Relaxed structures from a DFT study of Si on Y's site next to interstitial H in Y2O3 (Ia-3)

They can include metastable forms and reference structures, such as a clean host or a free molecule. Learned potentials proposed many of the starting structures, and made any amorphous part.

A periodic cell (HO96SiY63, charge +2), relaxed in HSE06:
161
Lattice="0 -10.5872 -10.5872 10.5872 0 10.5872 -10.5872 -10.5872 0" pbc="T T T"
O -1.577 -11.854 -9.426
O -4.123 -14.279 -9.323
O -6.545 -17.028 -8.96
Y -7.945 -18.5 -7.932
Y -4.946 -15.85 -7.937
Y -2.637 -13.227 -7.938
Y -0.33 -10.584 -7.941
O -6.192 -20.08 -7.035
O -6.566 -14.712 -6.899
O -4.021 -11.748 -6.898
O 1.33 -9.419 -6.909
O -4.176 -17.496 -6.568
O -1.145 -12.185 -6.567
O -8.945 -17.161 -6.466
O -1.578 -9.321 -6.453
O -3.685 -14.61 -6.449
Y -5.295 -13.225 -5.64
Y 0.011 -7.948 -5.633
Y -2.643 -16.216 -5.286
Y -7.934 -15.523 -5.295
Y -2.646 -10.929 -5.297
Y 2.65 -10.349 -5.324
Y -5.227 -18.531 -4.938
Y -0.002 -13.23 -4.943
O -6.875 -17.176 -4.183
O -3.668 -19.891 -4.125
O -1.605 -14.616 -4.136
O 1.559 -11.845 -4.098
O -3.694 -9.32 -4.12
O -1.162 -17.479 -4.02
O -6.455 -14.282 -4.014
O -4.151 -12.184 -4.018
O 1.162 -9 -4.035
O -1.156 -6.895 -4.031
O 4.045 -9.437 -3.824
O -4.038 -17.068 -3.701
O -9.314 -14.711 -3.688
O 1.271 -14.724 -3.691
O -1.285 -11.749 -3.693
Y -2.637 -13.232 -2.669
Y 5.635 -10.591 -2.657
Y 2.639 -7.958 -2.677
Y -2.636 -7.935 -2.657
Y -0.341 -5.294 -2.65
Y -2.634 -18.531 -2.63
Y -5.65 -15.891 -2.647
Y -0.339 -15.876 -2.643
Y -7.939 -13.245 -2.646
Y 2.643 -13.231 -2.65
Y -4.952 -10.581 -2.648
Y 0.34 -10.59 -2.644
O -1.256 -20.008 -1.593
O 1.272 -17.041 -1.585
O -4.041 -14.703 -1.597
O 4.021 -11.73 -1.621
O -1.288 -9.444 -1.586
O 1.273 -6.469 -1.619
O -6.545 -11.771 -1.514
O -1.171 -14.282 -1.268
O -9.406 -12.183 -1.251
O 1.158 -12.2 -1.262
O 6.45 -8.99 -1.28
O 4.132 -6.908 -1.292
O -1.151 -3.681 -1.27
O 3.692 -14.603 -1.153
O -3.676 -11.864 -1.178
O 6.898 -11.853 -1.18
O 1.603 -9.317 -1.168
O -4.126 -8.979 -1.235
O -1.601 -6.564 -1.163
O -1.607 -17.146 -1.15
O -6.878 -14.594 -1.125
Y -5.224 -13.238 -0.368
Y -0.021 -18.519 -0.337
Y 5.296 -13.228 -0.348
Y -0.009 -7.945 -0.347
Y 2.648 -16.203 0.004
Y -2.651 -15.544 -0.003
Y -7.947 -10.997 0.013
Y 2.641 -10.934 0
Y -2.66 -10.262 -0.023
Y 7.94 -10.248 0.003
Y 2.65 -5.652 0.002
Y -2.631 -4.941 -0.005
H -7.838 -8.674 0.052
Y -0.006 -13.229 0.34
Y 5.29 -7.951 0.342
Y -5.265 -7.864 0.305
Y 0.012 -2.665 0.36
O -7.222 -8.99 0.747
O 1.58 -14.616 1.16
O -1.631 -11.855 1.151
O 3.685 -9.324 1.162
O -3.671 -6.598 1.162
O 6.9 -6.564 1.156
O 1.637 -4.021 1.176
O 1.19 -17.512 1.293
O -4.183 -14.261 1.268
O 4.126 -12.197 1.266
O -1.259 -8.99 1.276
O 9.435 -8.982 1.276
O 1.146 -6.912 1.267
O -1.307 -14.708 1.619
O 1.246 -11.743 1.61
O -6.172 -11.586 1.6
O 6.567 -9.432 1.602
O 4.022 -6.471 1.597
O -1.26 -4.138 1.604
O 1.321 -1.183 1.617
O -4.294 -9.595 1.692
Y -2.674 -13.241 2.604
Y 2.64 -13.225 2.644
Si -5.307 -10.573 2.623
Y -0.374 -10.588 2.645
Y 4.945 -10.589 2.644
Y 2.644 -7.951 2.647
Y 7.943 -7.944 2.649
Y 0.35 -5.303 2.639
Y 5.631 -5.313 2.648
Y 0.338 -15.874 2.653
Y -2.657 -7.928 2.694
Y 2.633 -2.64 2.762
O -4.271 -11.521 3.538
O 1.247 -9.438 3.693
O -1.302 -6.47 3.679
O 9.328 -6.451 3.691
O 4.019 -4.178 3.672
O 1.142 -14.275 4.024
O -1.258 -12.184 4.017
O 4.129 -8.985 4.029
O 6.46 -6.89 4.028
O 1.151 -3.696 4.019
O 3.682 -11.857 4.135
O -1.63 -9.316 4.137
O 1.586 -6.571 4.141
O 6.896 -3.971 4.119
O 3.488 -1.533 4.404
Y -0.003 -7.945 4.954
Y 5.23 -2.665 4.975
Y -2.662 -10.913 5.308
Y 2.644 -10.246 5.29
Y 7.944 -5.624 5.286
Y 2.641 -4.961 5.298
Y -0.012 -13.228 5.633
Y 5.299 -7.942 5.637
O 8.989 -4.014 6.45
O 1.602 -11.859 6.465
O 3.69 -6.573 6.451
O 6.461 -1.589 6.516
O 1.152 -8.981 6.576
O 4.145 -3.72 6.577
O -1.276 -11.716 6.885
O 4.016 -9.438 6.914
O 6.571 -6.452 6.895
Y 0.348 -10.589 7.943
Y 2.641 -7.92 7.904
Y 4.962 -5.289 7.939
Y 7.943 -2.646 7.936
O 6.573 -4.131 8.981
O 4.138 -6.888 9.32
O 1.629 -9.316 9.461

A periodic cell (HO96SiY63), relaxed in HSE06:
161
Lattice="0 -10.5872 -10.5872 10.5872 0 10.5872 -10.5872 -10.5872 0" pbc="T T T"
O -1.599 -11.85 -9.438
O -4.113 -14.337 -9.333
O -6.482 -17.063 -9.007
Y -7.927 -18.524 -7.921
Y -4.974 -15.862 -7.878
Y -2.647 -13.219 -7.946
Y -0.343 -10.576 -7.944
O -6.565 -14.691 -6.902
O -4.018 -11.728 -6.913
O 1.27 -9.422 -6.894
O -1.155 -12.181 -6.57
O -6.466 -19.593 -6.547
O -8.977 -17.141 -6.45
O -1.6 -9.308 -6.459
O -3.648 -14.55 -6.45
O -4.42 -17.202 -6.345
Y -5.286 -13.215 -5.641
Y 0.006 -7.935 -5.643
Y -2.751 -16.258 -5.292
Y -7.924 -15.537 -5.288
Y -2.642 -10.926 -5.304
Y 2.633 -10.254 -5.281
Y -5.324 -18.531 -4.93
Y -0.017 -13.236 -4.946
O -1.63 -14.621 -4.153
O -3.675 -9.311 -4.153
O -3.713 -19.921 -4.122
O -1.184 -17.461 -4.106
O -6.932 -17.156 -4.091
O 1.586 -11.864 -4.117
O -6.441 -14.273 -4.023
O -4.136 -12.178 -4.037
O 1.138 -8.988 -4.009
O -1.15 -6.892 -4.03
O -9.311 -14.728 -3.681
O 1.254 -14.722 -3.693
O -1.279 -11.737 -3.683
O 3.987 -9.456 -3.654
O -4.013 -17.044 -3.609
Y -2.644 -18.547 -2.661
Y -0.362 -15.882 -2.667
Y -7.935 -13.228 -2.653
Y -2.657 -13.243 -2.664
Y -4.947 -10.578 -2.666
Y -2.643 -7.94 -2.662
Y -0.349 -5.292 -2.657
Y -5.648 -15.883 -2.633
Y 2.637 -13.243 -2.638
Y 0.336 -10.59 -2.626
Y 5.626 -10.6 -2.633
Y 2.635 -7.955 -2.632
O -1.261 -20.018 -1.611
O 1.278 -17.038 -1.614
O -4.033 -14.709 -1.6
O 4.016 -11.764 -1.587
O -6.565 -11.734 -1.607
O 1.244 -6.464 -1.585
O -1.255 -9.405 -1.543
O -1.158 -14.266 -1.279
O -9.436 -12.2 -1.277
O 1.158 -12.188 -1.255
O 6.458 -8.987 -1.271
O -4.138 -8.94 -1.331
O 4.122 -6.901 -1.258
O -1.595 -17.152 -1.18
O -6.907 -14.604 -1.152
O 3.692 -14.626 -1.159
O -3.686 -11.858 -1.189
O -1.617 -6.555 -1.166
O -1.171 -3.708 -1.245
O 6.892 -11.871 -1.139
O 1.582 -9.313 -1.122
Y 0.012 -18.525 -0.353
Y -0.008 -7.899 -0.351
Y 5.29 -13.254 -0.337
Y -5.3 -13.217 -0.344
Y 2.666 -16.242 0.002
Y -2.644 -15.528 -0.013
Y -7.955 -10.941 0.003
Y 2.644 -10.935 0.016
Y -2.71 -10.267 -0.019
Y 7.945 -10.238 -0.006
Y 2.656 -5.642 -0.002
Y -2.606 -4.942 0.007
Y 5.303 -7.937 0.342
Y 0.001 -2.637 0.348
Y -0.002 -13.213 0.361
Y -5.296 -8.044 0.377
O 1.614 -14.602 1.157
O -1.581 -11.775 1.183
O -6.979 -9.306 1.163
O 3.699 -9.311 1.154
O 6.906 -6.556 1.15
O 1.584 -4.049 1.17
O 1.179 -17.475 1.272
O -4.138 -14.269 1.261
O -6.497 -12.224 1.275
O 4.142 -12.198 1.278
O -4.243 -9.713 1.321
O 9.436 -8.974 1.262
O 1.166 -6.909 1.261
O -1.391 -8.656 1.45
O -3.363 -6.743 1.39
O -1.272 -14.701 1.594
O 1.259 -11.728 1.629
O 6.572 -9.421 1.599
O 4.03 -6.443 1.599
O -1.262 -4.127 1.616
O 1.258 -1.171 1.608
Si -2.375 -7.668 2.375
Y 0.352 -15.868 2.644
Y -2.667 -13.22 2.644
Y 4.954 -10.577 2.641
Y 2.661 -7.935 2.647
Y 7.948 -7.932 2.639
Y 0.35 -5.3 2.606
Y 5.642 -5.287 2.641
Y 2.637 -13.217 2.656
Y -5.658 -10.617 2.65
Y 2.631 -2.657 2.662
Y -0.378 -10.588 2.751
H -3.214 -8.506 3.213
O -1.451 -6.683 3.362
O 1.33 -9.431 3.647
O -4.041 -11.758 3.712
O 9.324 -6.444 3.681
O 4.009 -4.155 3.694
O 1.171 -14.281 4.033
O -1.164 -12.272 4.012
O 4.152 -8.968 4.018
O 6.459 -6.893 4.014
O 1.121 -3.711 4.019
O 3.702 -11.844 4.135
O 1.542 -6.548 4.112
O 6.894 -4.023 4.129
O 3.654 -1.306 4.162
O -1.322 -9.536 4.419
Y 0.018 -8.003 4.974
Y 5.28 -2.66 4.961
Y -2.651 -10.951 5.324
Y 2.665 -10.239 5.285
Y 7.943 -5.636 5.283
Y 2.625 -4.957 5.296
Y -0.004 -13.248 5.647
Y 5.303 -7.934 5.633
O 1.607 -11.857 6.441
O 3.682 -6.571 6.444
O 8.979 -4.035 6.465
O 1.188 -8.979 6.564
O 4.116 -3.707 6.571
O 6.424 -1.639 6.6
O -1.276 -11.79 6.931
O 4.036 -9.428 6.885
O 6.569 -6.447 6.887
Y 0.343 -10.593 7.923
Y 2.663 -7.949 7.95
Y 4.945 -5.309 7.942
Y 7.925 -2.662 7.951
O 6.567 -4.172 9.005
O 4.152 -6.923 9.327
O 1.599 -9.326 9.416

A periodic cell (HO96SiY63, charge +2), relaxed in DD-r2SCAN (26.7% exact exchange):
161
Lattice="0 -10.5661 -10.5661 10.5661 0 10.5661 -10.5661 -10.5661 0" pbc="T T T"
O -1.572 -11.829 -9.405
O -4.112 -14.248 -9.303
O -6.528 -16.995 -8.94
Y -7.92 -18.464 -7.907
Y -4.934 -15.816 -7.919
Y -2.629 -13.199 -7.92
Y -0.325 -10.562 -7.923
O -6.172 -20.041 -7.018
O -6.551 -14.683 -6.884
O -4.012 -11.724 -6.882
O 1.331 -9.399 -6.894
O -4.167 -17.461 -6.555
O -1.141 -12.159 -6.552
O -8.926 -17.126 -6.45
O -3.676 -14.58 -6.434
O -1.574 -9.302 -6.438
Y -5.283 -13.197 -5.625
Y 0.012 -7.931 -5.618
Y -2.637 -16.182 -5.273
Y -7.917 -15.492 -5.282
Y -2.64 -10.905 -5.283
Y 2.645 -10.329 -5.311
Y -5.22 -18.498 -4.934
Y 0 -13.203 -4.933
O -6.86 -17.143 -4.175
O -3.661 -19.852 -4.117
O -1.602 -14.587 -4.125
O 1.558 -11.821 -4.088
O -3.685 -9.301 -4.109
O -1.159 -17.444 -4.01
O -6.44 -14.253 -4.004
O -4.141 -12.159 -4.008
O 1.162 -8.982 -4.026
O -1.151 -6.881 -4.021
O 4.038 -9.418 -3.813
O -4.03 -17.034 -3.693
O -9.294 -14.68 -3.678
O 1.27 -14.695 -3.681
O -1.281 -11.725 -3.682
Y -2.633 -13.205 -2.66
Y 2.636 -7.941 -2.669
Y -2.629 -18.493 -2.623
Y -5.634 -15.858 -2.64
Y -0.336 -15.844 -2.636
Y -7.921 -13.216 -2.638
Y 2.639 -13.205 -2.643
Y -4.943 -10.559 -2.64
Y 0.338 -10.569 -2.637
Y 5.623 -10.569 -2.65
Y -2.628 -7.919 -2.65
Y -0.336 -5.283 -2.643
O -1.253 -19.967 -1.588
O 1.27 -17.006 -1.579
O -4.033 -14.671 -1.59
O 4.014 -11.706 -1.616
O -1.284 -9.425 -1.581
O 1.272 -6.455 -1.614
O -6.532 -11.743 -1.508
O -1.168 -14.252 -1.263
O 1.156 -12.176 -1.257
O 6.438 -8.971 -1.276
O 4.125 -6.893 -1.287
O -1.146 -3.672 -1.265
O -9.385 -12.158 -1.246
O -3.67 -11.839 -1.171
O 6.886 -11.828 -1.176
O 1.601 -9.298 -1.164
O -4.116 -8.961 -1.229
O -1.596 -6.55 -1.159
O -1.603 -17.11 -1.145
O -6.863 -14.562 -1.12
O 3.687 -14.575 -1.149
Y -5.217 -13.206 -0.357
Y -0.019 -18.482 -0.332
Y 5.287 -13.201 -0.344
Y -0.008 -7.928 -0.342
Y 2.645 -16.169 0.007
Y -2.646 -15.513 0
Y -7.931 -10.969 0.015
Y 2.636 -10.911 0.002
Y -2.654 -10.242 -0.018
Y 7.926 -10.229 0.005
Y 2.646 -5.638 0.003
Y -2.623 -4.932 -0.003
H -7.806 -8.642 0.071
Y -0.006 -13.203 0.34
Y 5.28 -7.934 0.342
Y -5.25 -7.849 0.307
Y 0.013 -2.658 0.359
O -7.199 -8.973 0.755
O 1.579 -14.587 1.16
O -1.628 -11.83 1.153
O 3.678 -9.304 1.161
O -3.66 -6.583 1.162
O 6.887 -6.55 1.157
O 1.638 -4.01 1.176
O 1.194 -17.481 1.293
O -4.175 -14.23 1.271
O 4.119 -12.173 1.265
O -1.255 -8.97 1.275
O 9.417 -8.963 1.276
O 1.145 -6.896 1.267
O -1.303 -14.678 1.619
O 1.245 -11.719 1.609
O -6.154 -11.558 1.602
O 6.554 -9.412 1.601
O 4.015 -6.457 1.597
O -1.255 -4.128 1.604
O 1.321 -1.178 1.617
O -4.285 -9.577 1.695
Y 0.338 -15.844 2.649
Y -2.669 -13.212 2.604
Y 2.636 -13.198 2.641
Si -5.292 -10.551 2.62
Y -0.368 -10.566 2.642
Y 4.938 -10.567 2.641
Y 2.639 -7.934 2.645
Y 7.928 -7.928 2.647
Y 0.349 -5.29 2.638
Y 5.62 -5.303 2.646
Y -2.652 -7.914 2.689
Y 2.634 -2.631 2.753
O -4.262 -11.495 3.53
O 1.245 -9.417 3.687
O -1.297 -6.457 3.673
O 9.311 -6.439 3.685
O 4.014 -4.168 3.667
O 1.141 -14.246 4.018
O -1.254 -12.159 4.011
O 4.122 -8.966 4.024
O 6.449 -6.877 4.023
O 1.153 -3.685 4.013
O 3.675 -11.833 4.129
O -1.627 -9.298 4.13
O 1.585 -6.556 4.135
O 6.884 -3.962 4.114
O 3.488 -1.525 4.392
Y -0.003 -7.928 4.948
Y 5.224 -2.659 4.968
Y -2.657 -10.889 5.298
Y 2.639 -10.226 5.282
Y 7.93 -5.611 5.279
Y 2.638 -4.95 5.289
Y -0.011 -13.2 5.622
Y 5.289 -7.925 5.627
O 3.684 -6.558 6.441
O 8.973 -4.005 6.439
O 1.6 -11.835 6.454
O 6.449 -1.585 6.505
O 1.15 -8.962 6.564
O 4.138 -3.711 6.566
O -1.273 -11.693 6.873
O 4.008 -9.418 6.902
O 6.559 -6.439 6.885
Y 0.346 -10.566 7.93
Y 2.635 -7.904 7.892
Y 4.954 -5.279 7.926
Y 7.929 -2.64 7.921
O 6.561 -4.123 8.965
O 4.129 -6.877 9.306
O 1.627 -9.298 9.444

A periodic cell (HO96SiY63), relaxed in DD-r2SCAN (26.7% exact exchange):
161
Lattice="0 -10.5661 -10.5661 10.5661 0 10.5661 -10.5661 -10.5661 0" pbc="T T T"
O -1.597 -11.828 -9.418
O -4.106 -14.311 -9.313
O -6.471 -17.029 -8.988
Y -7.912 -18.487 -7.903
Y -4.966 -15.832 -7.863
Y -2.644 -13.192 -7.929
Y -0.341 -10.556 -7.927
O -6.553 -14.663 -6.887
O -4.012 -11.705 -6.898
O 1.267 -9.404 -6.879
O -1.153 -12.158 -6.555
O -6.454 -19.554 -6.531
O -8.96 -17.108 -6.436
O -3.64 -14.522 -6.437
O -1.598 -9.29 -6.445
O -4.413 -17.169 -6.332
Y -5.276 -13.191 -5.627
Y 0.005 -7.92 -5.629
Y -2.743 -16.226 -5.283
Y -7.908 -15.509 -5.276
Y -2.638 -10.904 -5.292
Y 2.626 -10.236 -5.268
Y -5.313 -18.497 -4.919
Y -0.018 -13.21 -4.936
O -3.706 -19.883 -4.112
O -1.181 -17.427 -4.095
O -6.919 -17.123 -4.081
O -1.628 -14.594 -4.144
O 1.582 -11.841 -4.107
O -3.668 -9.294 -4.143
O -6.429 -14.246 -4.014
O -4.128 -12.155 -4.027
O 1.134 -8.971 -3.999
O -1.148 -6.879 -4.02
O -9.293 -14.701 -3.671
O 1.251 -14.693 -3.683
O -1.277 -11.715 -3.673
O -4.005 -17.012 -3.601
O 3.978 -9.438 -3.644
Y -2.638 -18.511 -2.654
Y -0.36 -15.852 -2.66
Y -2.653 -13.219 -2.657
Y -4.939 -10.558 -2.658
Y -2.637 -7.926 -2.656
Y -5.635 -15.854 -2.626
Y -7.92 -13.202 -2.646
Y 2.631 -13.217 -2.631
Y 0.333 -10.57 -2.62
Y 5.612 -10.58 -2.626
Y 2.628 -7.94 -2.624
Y -0.347 -5.283 -2.648
O -1.259 -19.979 -1.606
O 1.275 -17.005 -1.61
O -4.027 -14.682 -1.595
O -6.552 -11.711 -1.602
O 4.007 -11.742 -1.582
O 1.239 -6.453 -1.578
O -1.253 -9.388 -1.538
O -1.157 -14.239 -1.275
O -9.418 -12.178 -1.273
O 1.155 -12.165 -1.251
O 6.444 -8.969 -1.266
O -4.129 -8.923 -1.326
O 4.112 -6.889 -1.254
O -1.593 -17.12 -1.176
O 3.683 -14.598 -1.155
O -3.679 -11.836 -1.186
O -1.616 -6.546 -1.159
O -1.17 -3.705 -1.239
O -6.895 -14.576 -1.148
O 6.878 -11.849 -1.134
O 1.577 -9.296 -1.117
Y 0.011 -18.489 -0.348
Y -5.29 -13.191 -0.34
Y 5.278 -13.229 -0.333
Y -0.01 -7.887 -0.343
Y 2.66 -16.208 0.004
Y -2.64 -15.5 -0.011
Y -7.94 -10.918 0.005
Y 2.638 -10.912 0.018
Y -2.703 -10.248 -0.017
Y 7.929 -10.22 -0.005
Y 2.648 -5.629 0
Y -2.605 -4.939 0.01
Y 5.292 -7.922 0.341
Y -0.001 -2.634 0.347
Y -0.003 -13.189 0.36
Y -5.283 -8.026 0.377
O 6.891 -6.544 1.15
O 1.61 -14.574 1.156
O -1.578 -11.753 1.181
O -6.965 -9.288 1.163
O 3.691 -9.293 1.154
O 1.578 -4.043 1.17
O 1.176 -17.441 1.271
O -4.13 -14.242 1.259
O -6.486 -12.201 1.274
O 4.133 -12.175 1.277
O -4.235 -9.696 1.319
O 9.416 -8.958 1.261
O 1.159 -6.898 1.263
O -3.357 -6.736 1.397
O -1.397 -8.64 1.454
O -1.271 -14.673 1.593
O 1.254 -11.704 1.628
O 6.558 -9.404 1.598
O 4.02 -6.43 1.597
O -1.263 -4.123 1.616
O 1.254 -1.171 1.606
Si -2.376 -7.658 2.376
Y 0.348 -15.837 2.64
Y -2.663 -13.194 2.638
Y -5.647 -10.596 2.648
Y 4.944 -10.557 2.637
Y 2.656 -7.919 2.644
Y 7.931 -7.918 2.635
Y 0.343 -5.293 2.605
Y 5.629 -5.278 2.637
Y 2.63 -13.191 2.653
Y -0.377 -10.565 2.743
Y 2.624 -2.654 2.658
H -3.211 -8.494 3.21
O -1.454 -6.679 3.357
O 1.326 -9.412 3.64
O -4.035 -11.737 3.706
O 9.305 -6.432 3.675
O 3.999 -4.148 3.688
O 1.167 -14.254 4.027
O -1.163 -12.247 4.005
O 4.143 -8.951 4.012
O 6.445 -6.881 4.008
O 1.117 -3.706 4.013
O 3.693 -11.821 4.128
O 1.537 -6.536 4.106
O 6.879 -4.016 4.122
O 3.644 -1.305 4.156
O -1.32 -9.517 4.413
Y 0.017 -7.986 4.966
Y 5.268 -2.656 4.954
Y -2.648 -10.929 5.314
Y 2.658 -10.221 5.276
Y 7.927 -5.623 5.274
Y 2.619 -4.95 5.288
Y -0.005 -13.222 5.635
Y 5.292 -7.92 5.622
O 1.602 -11.835 6.429
O 3.673 -6.559 6.433
O 8.96 -4.029 6.454
O 1.186 -8.961 6.553
O 4.107 -3.701 6.559
O 6.411 -1.638 6.588
O -1.275 -11.768 6.919
O 4.027 -9.411 6.873
O 6.555 -6.436 6.875
Y 0.34 -10.573 7.908
Y 2.657 -7.935 7.936
Y 4.936 -5.3 7.928
Y 7.908 -2.659 7.938
O 6.553 -4.166 8.99
O 4.144 -6.91 9.312
O 1.595 -9.309 9.399

A periodic cell (HO96SiY63, charge +2), relaxed in r2SCAN:
161
Lattice="0 -10.6089 -10.6089 10.6089 0 10.6089 -10.6089 -10.6089 0" pbc="T T T"
O -1.579 -11.878 -9.445
O -4.131 -14.305 -9.339
O -6.557 -17.058 -8.977
Y -4.955 -15.88 -7.952
Y -2.64 -13.252 -7.952
Y -0.325 -10.605 -7.955
Y -7.952 -18.536 -7.938
O -6.197 -20.121 -7.043
O -6.58 -14.744 -6.911
O -4.026 -11.769 -6.91
O 1.337 -9.438 -6.922
O -4.186 -17.531 -6.585
O -1.144 -12.209 -6.581
O -8.963 -17.196 -6.474
O -3.69 -14.637 -6.458
O -1.58 -9.338 -6.462
Y -5.304 -13.251 -5.647
Y 0.012 -7.963 -5.64
Y -2.649 -16.247 -5.295
Y -7.949 -15.556 -5.303
Y -2.65 -10.948 -5.305
Y 2.657 -10.37 -5.334
Y -5.241 -18.573 -4.956
Y -0.001 -13.256 -4.954
O -6.889 -17.214 -4.193
O -3.676 -19.93 -4.136
O -1.609 -14.644 -4.144
O 1.565 -11.871 -4.108
O -3.7 -9.337 -4.128
O -1.163 -17.514 -4.025
O -6.464 -14.31 -4.018
O -4.16 -12.209 -4.022
O 1.164 -9.018 -4.039
O -1.154 -6.909 -4.035
O 4.052 -9.458 -3.828
O -4.046 -17.101 -3.709
O 1.276 -14.756 -3.696
O -9.33 -14.741 -3.693
O -1.288 -11.77 -3.697
Y -5.657 -15.922 -2.651
Y -2.644 -13.258 -2.671
Y 2.65 -13.258 -2.653
Y -4.964 -10.602 -2.65
Y 5.645 -10.611 -2.661
Y -2.639 -7.951 -2.661
Y 2.647 -7.974 -2.68
Y -0.337 -5.304 -2.653
Y -2.64 -18.568 -2.634
Y -0.337 -15.908 -2.646
Y -7.953 -13.27 -2.649
Y 0.339 -10.611 -2.647
O -1.26 -20.05 -1.595
O 1.277 -17.073 -1.585
O -4.049 -14.732 -1.596
O 4.029 -11.751 -1.622
O -1.292 -9.466 -1.588
O 1.279 -6.48 -1.621
O -6.559 -11.79 -1.517
O -1.172 -14.31 -1.27
O -9.426 -12.207 -1.253
O 1.159 -12.226 -1.265
O 6.462 -9.008 -1.283
O 4.144 -6.921 -1.294
O -1.149 -3.687 -1.272
O 3.701 -14.631 -1.152
O -3.684 -11.888 -1.173
O 6.914 -11.878 -1.178
O 1.608 -9.334 -1.166
O -4.135 -8.997 -1.237
O -1.602 -6.578 -1.161
O -1.61 -17.182 -1.148
O -6.891 -14.62 -1.123
Y -5.239 -13.26 -0.357
Y -0.019 -18.557 -0.332
Y 5.308 -13.254 -0.345
Y -0.008 -7.961 -0.342
Y 2.656 -16.233 0.007
Y -2.657 -15.576 0
Y -7.961 -11.014 0.016
Y 2.647 -10.954 0.002
Y -2.665 -10.283 -0.019
Y 7.958 -10.271 0.005
Y 2.656 -5.66 0.003
Y -2.633 -4.952 -0.003
H -7.843 -8.679 0.065
Y -0.006 -13.256 0.341
Y 5.302 -7.966 0.342
Y -5.271 -7.879 0.307
Y 0.014 -2.669 0.36
O -7.228 -9.009 0.759
O 1.585 -14.644 1.162
O -1.634 -11.88 1.155
O 3.693 -9.34 1.164
O -3.674 -6.611 1.164
O 6.915 -6.579 1.159
O 1.643 -4.027 1.178
O 1.197 -17.552 1.301
O -4.194 -14.289 1.279
O 4.138 -12.222 1.273
O -1.257 -9.006 1.282
O 9.457 -8.999 1.283
O 1.148 -6.925 1.274
O -1.31 -14.739 1.626
O 1.252 -11.764 1.616
O -6.178 -11.607 1.605
O 6.583 -9.453 1.608
O 4.03 -6.481 1.603
O -1.262 -4.146 1.611
O 1.327 -1.183 1.624
O -4.297 -9.612 1.7
Y -2.679 -13.267 2.614
Si -5.31 -10.594 2.631
Y 0.35 -5.312 2.648
Y 0.338 -15.908 2.66
Y 2.646 -13.252 2.652
Y -0.37 -10.609 2.653
Y 4.959 -10.61 2.652
Y 2.65 -7.966 2.655
Y 7.961 -7.96 2.657
Y -2.662 -7.945 2.7
Y 5.642 -5.325 2.657
Y 2.646 -2.644 2.763
O -4.274 -11.545 3.547
O 1.252 -9.458 3.703
O -1.305 -6.48 3.688
O 9.346 -6.463 3.7
O 4.028 -4.189 3.682
O 1.144 -14.303 4.032
O -1.257 -12.208 4.026
O 4.14 -9.002 4.038
O 6.473 -6.905 4.038
O 1.156 -3.699 4.027
O 3.69 -11.883 4.147
O -1.633 -9.333 4.15
O 6.914 -3.978 4.134
O 1.591 -6.584 4.154
O 3.502 -1.533 4.411
Y -0.003 -7.96 4.969
Y 5.246 -2.671 4.99
Y -2.668 -10.933 5.319
Y 2.65 -10.268 5.303
Y 7.963 -5.633 5.3
Y 2.648 -4.972 5.311
Y -0.011 -13.253 5.643
Y 5.311 -7.958 5.649
O 1.606 -11.884 6.478
O 3.699 -6.587 6.465
O 9.009 -4.019 6.464
O 6.473 -1.592 6.535
O 1.152 -8.998 6.593
O 4.156 -3.725 6.595
O -1.28 -11.737 6.901
O 4.022 -9.458 6.93
O 6.588 -6.462 6.913
Y 2.646 -7.935 7.924
Y 0.347 -10.61 7.962
Y 4.976 -5.3 7.958
Y 7.961 -2.65 7.954
O 6.59 -4.141 9.001
O 4.148 -6.904 9.341
O 1.633 -9.334 9.485
